Relaxed structures from a DFT study of Zn on Ga's site at the Ga core of the 90° Shockley partial in GaAs (F-43m)

They can include metastable forms and reference structures, such as a clean host or a free molecule. Learned potentials proposed many of the starting structures, and made any amorphous part.

The defect in the dipole's cell (As288Ga287Zn, net moment 1 μB), relaxed in r2SCAN:
576
Lattice="19.6274 -19.6999 0.0151 21.968 19.6999 -0.0305 0 0 16.0337" pbc="T T T"
As 15.683 -13.534 0.014
Ga 18.004 -12.713 0.012
As 10.98 -10.261 0.022
As 17.969 -10.251 0.011
Ga 20.288 -9.436 0.007
As 20.32 -6.976 0.009
As 27.201 -6.986 -0.003
Ga 22.637 -6.152 0.003
Ga 29.506 -6.194 0.012
Ga 8.599 -6.142 0.018
Ga 15.697 -6.142 0.004
As 8.514 -3.683 0.017
As 15.82 -3.682 -0.001
As 22.756 -3.692 0.001
As 29.563 -3.74 -0.001
Ga 3.827 -2.871 0.012
Ga 18.181 -2.867 0.004
As 3.528 -0.413 0.038
As 18.512 -0.421 0.002
Ga 1.174 0.418 0.015
As 35.455 2.822 0.009
As 21.139 2.873 -0.001
As 14.378 3.013 0.019
Ga 23.474 3.706 -0.009
Ga 37.765 3.707 -0.006
Ga 16.66 3.766 0.015
As 30.605 6.095 0.021
As 16.719 6.199 0.012
As 23.583 6.161 -0.003
Ga 32.942 6.948 -0.001
Ga 12.148 7.005 -0.006
Ga 19.013 7.003 0.003
Ga 25.916 6.97 -0.002
As 12.138 9.43 -0.01
As 19.027 9.448 0.004
As 25.949 9.431 -0.003
Ga 14.436 10.222 0.025
Ga 28.275 10.25 0.006
Ga 21.327 10.268 -0.004
As 21.287 12.721 -0.005
As 28.248 12.716 -0.008
Ga 16.692 13.477 -0.009
Ga 23.591 13.542 -0.01
As 23.489 15.997 -0.017
Ga 18.855 16.802 -0.016
Ga 7.909 0.46 0.054
Ga 30.598 3.607 0.063
As 14.406 12.656 0.058
Ga 31.878 -3.012 0.185
Ga 13.893 0.634 0.309
As 32.438 -0.624 0.676
Ga 11.681 0.626 1.412
As 34.712 -0.61 1.758
As 12.254 -3.589 1.881
As 28.769 -0.474 1.92
Ga 24.317 0.424 1.928
As 10.986 2.945 1.94
As 16.992 -16.819 2.017
Ga 19.296 -15.989 2.014
As 19.174 -13.535 2.013
As 26.047 -13.494 1.99
Ga 14.472 -12.751 2.019
Ga 21.478 -12.718 2.006
As 14.465 -10.266 2.013
As 21.439 -10.261 2.008
As 28.305 -10.243 1.994
Ga 30.616 -9.496 2.005
Ga 9.819 -9.405 2.031
Ga 16.799 -9.436 2.017
Ga 23.738 -9.43 2.007
As 30.604 -7.073 2.004
As 16.835 -6.965 2.023
As 23.764 -6.979 2.006
As 9.831 -6.913 2.019
Ga 19.172 -6.153 2.015
Ga 26.069 -6.171 1.998
Ga 12.18 -6.073 1.957
As 5.035 -3.676 2.026
As 19.295 -3.691 2.02
As 26.159 -3.716 1.991
Ga 35.105 -3.027 2.007
Ga 21.634 -2.857 2.001
Ga 28.465 -2.93 1.996
Ga 14.692 -2.813 1.992
As 21.957 -0.409 1.985
Ga 17.507 0.418 2.043
Ga 39.287 0.427 1.978
As 4.247 2.87 1.998
As 17.726 2.874 2.017
As 24.636 2.87 1.984
Ga 34.159 3.562 2.008
Ga 20.029 3.706 2.01
Ga 27.014 3.66 1.989
Ga 6.489 3.769 1.97
Ga 13.227 3.842 1.992
As 27.09 6.131 1.995
As 34.103 6.066 1.996
As 20.133 6.16 2.007
As 13.28 6.255 2.014
Ga 29.44 6.934 2.031
Ga 8.7 7.032 1.962
Ga 15.586 7 2.016
Ga 22.442 6.988 2.004
As 15.586 9.432 2.025
As 22.476 9.445 2.003
As 29.464 9.422 2.009
Ga 17.876 10.254 2.01
Ga 24.791 10.267 2.001
As 17.832 12.699 2.01
As 24.766 12.728 1.997
Ga 20.119 13.529 1.999
Ga 27.084 13.561 2
As 20.009 15.981 1.99
Ga 22.29 16.817 1.981
As 21.986 19.276 1.966
Ga 32.892 -6.296 2.105
Ga 7.354 -2.801 2.056
As 15.22 -0.401 2.08
Ga 4.669 0.423 2.052
As 31.708 2.764 2.117
As 32.854 -3.871 2.211
As 7.055 -0.34 2.177
Ga 31.026 0.382 2.392
As 11.787 -0.377 3.689
Ga 11.185 -2.767 3.929
As 38.078 -0.43 3.919
Ga 27.642 0.392 3.896
Ga 35.686 0.403 3.921
As 20.442 -16.827 4.02
Ga 22.73 -15.995 4.018
As 15.676 -13.546 4.02
As 22.618 -13.545 4.013
Ga 17.998 -12.722 4.016
Ga 24.904 -12.715 4.009
As 10.984 -10.275 4.027
As 17.968 -10.261 4.017
As 24.861 -10.271 4.009
Ga 27.154 -9.468 4.002
Ga 13.305 -9.399 4.012
Ga 20.286 -9.443 4.013
As 20.32 -6.984 4.014
As 27.152 -7.039 4.004
As 13.324 -6.909 3.996
Ga 29.462 -6.329 4.006
Ga 22.632 -6.153 4.008
Ga 15.678 -6.115 4.029
Ga 8.673 -6.018 4.025
As 29.452 -3.918 3.985
As 36.223 -3.755 4.041
As 22.746 -3.698 4.003
As 15.776 -3.646 4.044
As 8.701 -3.506 4.024
Ga 3.783 -2.882 4.013
Ga 25.063 -2.877 3.992
Ga 18.158 -2.85 4.026
As 3.443 -0.427 3.989
As 25.334 -0.425 3.97
Ga 1.123 0.417 3.989
Ga 20.867 0.422 4.028
As 28.149 2.819 4.016
As 14.297 2.875 3.972
As 21.158 2.872 4.009
As 35.418 2.851 4
As 7.581 3.006 3.988
Ga 16.591 3.694 4.012
Ga 23.492 3.7 3.996
Ga 37.756 3.693 3.984
Ga 9.856 3.825 3.951
As 16.687 6.147 4.018
As 9.849 6.25 3.953
As 23.599 6.161 4.001
Ga 32.944 6.931 4.01
Ga 12.141 7.032 4.013
Ga 18.986 6.971 4.01
Ga 25.932 6.98 3.999
As 19.011 9.422 4.011
As 12.131 9.453 4.011
As 25.972 9.45 3.999
Ga 14.441 10.205 4.037
Ga 21.311 10.253 4.006
Ga 28.304 10.289 4.007
As 21.271 12.707 4.003
As 28.308 12.775 3.997
Ga 16.684 13.497 4.021
Ga 23.572 13.529 3.997
As 23.456 15.983 3.988
Ga 18.843 16.818 3.986
As 18.518 -0.406 4.089
Ga 14.078 0.402 4.074
Ga 30.573 3.606 4.114
As 30.596 6.091 4.061
As 14.42 12.629 4.072
Ga 31.667 -3.044 4.209
Ga 8.087 0.619 4.252
As 31.141 -0.64 4.683
Ga 10.309 0.612 5.33
As 28.853 -0.633 5.748
Ga 39.227 0.412 5.946
As 10.949 2.93 5.916
As 16.959 -16.828 6.024
Ga 19.269 -16.001 6.023
As 19.159 -13.544 6.024
As 26.042 -13.5 6.023
Ga 14.508 -12.709 6.027
Ga 21.465 -12.726 6.02
As 21.427 -10.27 6.02
As 28.305 -10.251 6.004
As 14.483 -10.238 6.016
Ga 30.607 -9.475 6.029
Ga 9.819 -9.411 6.029
Ga 16.813 -9.427 6.022
Ga 23.726 -9.443 6.012
As 30.597 -7.052 6.034
As 16.848 -6.965 6.02
As 23.746 -6.994 6.014
As 9.829 -6.919 6.024
Ga 19.181 -6.153 6.02
Ga 26.051 -6.205 6.012
Ga 12.171 -6.063 6.017
As 26.112 -3.759 6.004
As 4.997 -3.711 6.007
As 19.305 -3.696 6.021
As 12.225 -3.572 6.02
Ga 28.413 -3.035 5.972
Ga 21.642 -2.864 6.014
Ga 35.057 -2.919 6.03
Ga 7.299 -2.821 5.996
As 34.753 -0.461 5.974
As 6.744 -0.409 6.011
As 21.967 -0.417 6.029
Ga 4.465 0.411 6.022
Ga 24.292 0.432 5.999
As 4.234 2.874 6.007
As 17.7 2.867 6.02
As 24.619 2.876 6.009
Ga 13.238 3.726 5.979
Ga 20.019 3.691 6.01
Ga 26.981 3.688 5.997
Ga 34.236 3.676 6.044
Ga 6.492 3.762 6.013
As 20.125 6.149 6.012
As 27.08 6.15 6.01
As 34.157 6.142 6.014
As 13.262 6.171 5.997
Ga 8.702 7.017 5.967
Ga 15.56 6.971 6.021
Ga 22.439 6.974 6.005
Ga 29.426 6.959 6.043
As 15.574 9.41 6.039
As 22.47 9.431 6.007
As 29.458 9.437 6.018
Ga 17.867 10.236 6.015
Ga 24.786 10.249 6.003
As 17.829 12.681 6.017
As 24.75 12.708 5.997
Ga 20.11 13.532 6.004
Ga 27.065 13.534 5.993
As 19.997 15.987 5.996
Ga 22.278 16.821 5.988
As 21.956 19.279 5.951
Ga 32.893 -6.28 6.082
As 32.849 -3.856 6.148
Ga 14.634 -2.787 6.069
Ga 17.327 0.424 6.088
As 31.901 2.828 6.122
As 14.936 -0.337 6.223
Ga 32.471 0.431 6.406
As 10.17 -0.391 7.628
Ga 10.803 -2.779 7.919
As 25.492 -0.426 7.937
Ga 27.892 0.406 7.883
Ga 9.858 3.795 7.91
As 20.435 -16.83 8.026
Ga 22.725 -16.001 8.026
As 15.68 -13.54 8.034
As 22.621 -13.545 8.023
Ga 17.999 -12.716 8.033
Ga 24.899 -12.681 8.014
As 10.982 -10.265 8.039
As 17.967 -10.254 8.03
As 24.869 -10.242 8.018
Ga 13.31 -9.418 8.025
Ga 20.285 -9.438 8.027
Ga 27.172 -9.449 8.012
As 20.318 -6.978 8.028
As 27.181 -7.008 8.018
As 13.345 -6.938 8.007
Ga 22.634 -6.153 8.022
Ga 29.481 -6.223 8.032
Ga 8.593 -6.139 8.022
Ga 15.695 -6.141 8.029
As 29.516 -3.784 8.013
As 36.207 -3.762 8.023
As 8.501 -3.683 8.009
As 15.815 -3.682 8.032
As 22.754 -3.694 8.02
Ga 3.796 -2.886 8.018
Ga 18.177 -2.868 8.031
Ga 25.076 -2.866 8.008
As 3.408 -0.436 8.034
As 18.502 -0.422 8.05
As 38.207 -0.433 7.988
Ga 1.084 0.409 8.014
Ga 7.874 0.403 7.983
Ga 20.834 0.421 8.018
Ga 35.878 0.353 7.995
As 28.189 2.846 7.976
As 35.443 2.812 8.028
As 7.628 2.881 7.987
As 21.137 2.869 8.02
As 14.363 3.001 8.016
Ga 23.473 3.701 8.012
Ga 37.749 3.697 8.015
Ga 16.647 3.756 8.022
As 30.605 6.094 8.042
As 9.84 6.221 7.964
As 16.711 6.19 8.026
As 23.582 6.156 8.015
Ga 32.945 6.942 8.022
Ga 12.14 6.995 7.993
Ga 19.006 6.996 8.016
Ga 25.915 6.965 8.016
As 12.134 9.422 8.003
As 19.02 9.441 8.02
As 25.947 9.426 8.013
Ga 14.43 10.223 8.041
Ga 28.273 10.245 8.022
Ga 21.319 10.262 8.01
As 21.274 12.714 8.007
As 28.244 12.709 8.005
Ga 16.676 13.498 8.014
Ga 23.576 13.532 8.001
As 23.463 15.986 7.991
Ga 18.836 16.808 8.003
Ga 30.597 3.606 8.088
As 14.398 12.659 8.079
Ga 31.803 -3.006 8.177
Ga 13.888 0.62 8.301
As 32.291 -0.656 8.579
Ga 11.609 0.674 9.262
As 12.208 -3.544 9.899
As 34.686 -0.525 9.922
As 10.99 2.976 9.89
As 16.985 -16.826 10.037
Ga 19.286 -15.995 10.035
As 19.173 -13.54 10.032
As 26.046 -13.504 10.001
Ga 14.471 -12.754 10.04
Ga 21.476 -12.721 10.028
As 14.466 -10.268 10.031
As 21.437 -10.265 10.027
As 28.311 -10.261 10.012
Ga 30.617 -9.495 10.018
Ga 9.818 -9.405 10.044
Ga 16.798 -9.437 10.037
Ga 23.736 -9.434 10.025
As 30.608 -7.073 10.02
As 16.835 -6.967 10.044
As 23.76 -6.984 10.025
As 9.824 -6.912 10.027
Ga 19.172 -6.155 10.035
Ga 26.065 -6.178 10.019
Ga 12.164 -6.043 9.976
As 4.999 -3.709 10.032
As 19.297 -3.694 10.042
As 26.152 -3.724 10.014
Ga 7.311 -2.851 10.033
Ga 21.635 -2.86 10.023
Ga 28.456 -2.937 10.016
Ga 35.106 -2.923 10.04
Ga 14.656 -2.819 10.016
As 28.748 -0.481 9.962
As 6.933 -0.423 10.029
As 21.959 -0.412 10.01
Ga 4.588 0.395 10.005
Ga 24.32 0.421 9.95
Ga 39.291 0.418 10.003
As 4.256 2.859 10.005
As 17.706 2.87 10.032
As 24.636 2.867 10.004
Ga 34.173 3.547 10.04
Ga 20.017 3.699 10.027
Ga 27.015 3.658 10.008
Ga 6.508 3.758 9.977
Ga 13.233 3.854 9.984
As 27.09 6.129 10.013
As 34.105 6.056 10.019
As 20.124 6.153 10.022
As 13.278 6.263 10.019
Ga 8.706 7.007 9.973
Ga 15.584 7.004 10.029
Ga 22.435 6.981 10.019
As 15.584 9.435 10.04
As 22.467 9.437 10.017
As 29.463 9.419 10.027
Ga 17.873 10.257 10.024
Ga 24.782 10.255 10.015
As 17.829 12.701 10.021
As 24.748 12.712 10.009
Ga 20.115 13.529 10.013
Ga 27.063 13.537 10.011
As 20.005 15.979 10.002
Ga 22.285 16.813 9.996
As 21.985 19.271 10.001
Ga 32.887 -6.257 10.119
As 15.139 -0.4 10.125
Ga 17.453 0.418 10.081
As 31.718 2.745 10.131
Ga 29.441 6.93 10.052
As 32.858 -3.831 10.201
Ga 31.022 0.36 10.373
As 11.522 -0.32 11.694
Ga 27.631 0.397 11.922
Ga 35.83 0.4 11.903
Ga 9.894 3.784 11.918
As 20.453 -16.83 12.036
Ga 22.745 -16.008 12.029
As 22.626 -13.554 12.03
As 15.686 -13.542 12.038
Ga 18.004 -12.719 12.034
Ga 24.909 -12.717 12.02
As 10.981 -10.273 12.043
As 17.972 -10.26 12.034
As 24.865 -10.273 12.025
Ga 27.161 -9.475 12.016
Ga 13.301 -9.396 12.025
Ga 20.289 -9.443 12.031
As 20.323 -6.985 12.032
As 27.157 -7.044 12.021
As 13.318 -6.902 12.005
Ga 29.466 -6.326 12.02
Ga 22.635 -6.155 12.027
Ga 15.675 -6.114 12.046
Ga 8.658 -6.038 12.033
As 29.463 -3.914 12.003
As 36.24 -3.751 12.038
As 22.751 -3.7 12.024
As 8.658 -3.535 12.023
Ga 3.789 -2.888 12.03
Ga 18.15 -2.852 12.042
Ga 25.066 -2.879 12.015
Ga 11.106 -2.764 11.958
As 3.481 -0.429 12.022
As 25.331 -0.427 11.995
As 38.188 -0.428 11.998
Ga 1.155 0.415 12.018
Ga 20.854 0.422 12.043
Zn 7.59 0.642 12.037
As 28.151 2.819 12.035
As 35.444 2.844 12.033
As 14.267 2.89 11.987
As 21.15 2.871 12.024
As 7.626 3.008 11.995
Ga 16.581 3.691 12.03
Ga 23.487 3.699 12.011
Ga 37.762 3.699 12.007
As 16.68 6.146 12.032
As 9.861 6.22 11.973
As 23.594 6.159 12.016
Ga 32.944 6.931 12.025
Ga 12.143 7.034 12.022
Ga 18.983 6.968 12.025
Ga 25.927 6.977 12.014
As 19.01 9.42 12.023
As 25.966 9.446 12.015
As 12.132 9.456 12.027
Ga 14.441 10.217 12.05
Ga 21.31 10.251 12.022
Ga 28.298 10.281 12.023
As 21.271 12.706 12.017
As 28.295 12.763 12.01
Ga 16.689 13.506 12.033
Ga 23.573 13.527 12.012
As 23.46 15.981 12.003
Ga 18.866 16.819 12.011
As 15.766 -3.645 12.058
As 18.497 -0.407 12.106
Ga 13.945 0.428 12.087
Ga 30.584 3.587 12.126
As 30.601 6.08 12.081
As 14.421 12.644 12.079
Ga 31.68 -3.038 12.212
As 31.175 -0.635 12.721
As 28.871 -0.619 13.762
Ga 10.857 0.657 13.786
As 34.831 -0.464 13.939
As 16.98 -16.824 14.046
Ga 19.286 -15.997 14.041
As 19.17 -13.541 14.041
As 26.051 -13.492 14.039
Ga 14.511 -12.707 14.038
Ga 21.475 -12.725 14.035
As 21.434 -10.268 14.036
As 28.315 -10.255 14.019
As 14.484 -10.237 14.026
Ga 30.614 -9.468 14.047
Ga 9.816 -9.41 14.045
Ga 16.814 -9.428 14.036
Ga 23.733 -9.44 14.027
As 16.849 -6.966 14.033
As 23.754 -6.991 14.031
As 30.607 -7.042 14.048
As 9.821 -6.918 14.04
Ga 19.182 -6.155 14.035
Ga 26.06 -6.198 14.026
Ga 12.165 -6.071 14.027
As 26.13 -3.753 14.023
As 5.01 -3.706 14.028
As 19.306 -3.699 14.031
As 12.215 -3.576 14.018
Ga 28.433 -3.019 13.987
Ga 21.642 -2.865 14.028
Ga 35.091 -2.926 14.028
Ga 7.324 -2.849 14.026
As 21.966 -0.418 14.036
Ga 4.591 0.401 14.031
Ga 24.286 0.436 14.012
Ga 39.324 0.423 13.986
As 4.269 2.865 14.017
As 17.691 2.87 14.038
As 24.618 2.879 14.023
As 10.974 3.041 13.98
Ga 20.014 3.692 14.025
Ga 26.98 3.692 14.01
Ga 6.518 3.773 14.014
Ga 13.298 3.78 14.019
As 34.158 6.147 14.031
As 13.272 6.21 14.02
As 20.123 6.151 14.028
As 27.078 6.153 14.026
Ga 8.714 7.009 13.986
Ga 15.576 6.988 14.04
Ga 22.437 6.976 14.021
As 22.47 9.434 14.023
As 29.456 9.436 14.034
Ga 17.876 10.239 14.029
Ga 24.787 10.252 14.02
As 17.842 12.681 14.025
As 24.754 12.712 14.015
Ga 20.123 13.531 14.024
Ga 27.07 13.537 14.011
As 20.02 15.984 14.016
Ga 22.302 16.82 14.013
As 22.035 19.282 14.003
Ga 32.904 -6.272 14.097
Ga 14.624 -2.781 14.08
As 6.931 -0.415 14.065
Ga 17.295 0.429 14.095
As 31.922 2.813 14.147
Ga 34.253 3.683 14.051
Ga 29.426 6.957 14.056
As 15.581 9.424 14.052
As 32.873 -3.842 14.157
As 14.878 -0.321 14.221
Ga 32.585 0.428 14.414
As 10.206 -0.44 15.836
As 25.488 -0.422 15.948
Ga 27.886 0.412 15.887
Ga 35.938 0.381 15.918
As 20.456 -16.826 16.043
Ga 22.745 -16.001 16.033
As 22.633 -13.542 16.037
Ga 24.908 -12.672 16.032
As 24.88 -10.231 16.033
Ga 13.312 -9.424 16.035
Ga 27.183 -9.432 16.022
As 13.35 -6.948 16.012
As 36.231 -3.785 16.021
Ga 10.842 -2.855 15.959
Ga 25.078 -2.863 16.019
As 38.243 -0.434 15.995
Ga 20.839 0.425 16.018
As 7.637 2.917 16.016
As 28.187 2.851 15.988
Ga 9.874 3.815 16.022
As 9.847 6.237 15.998
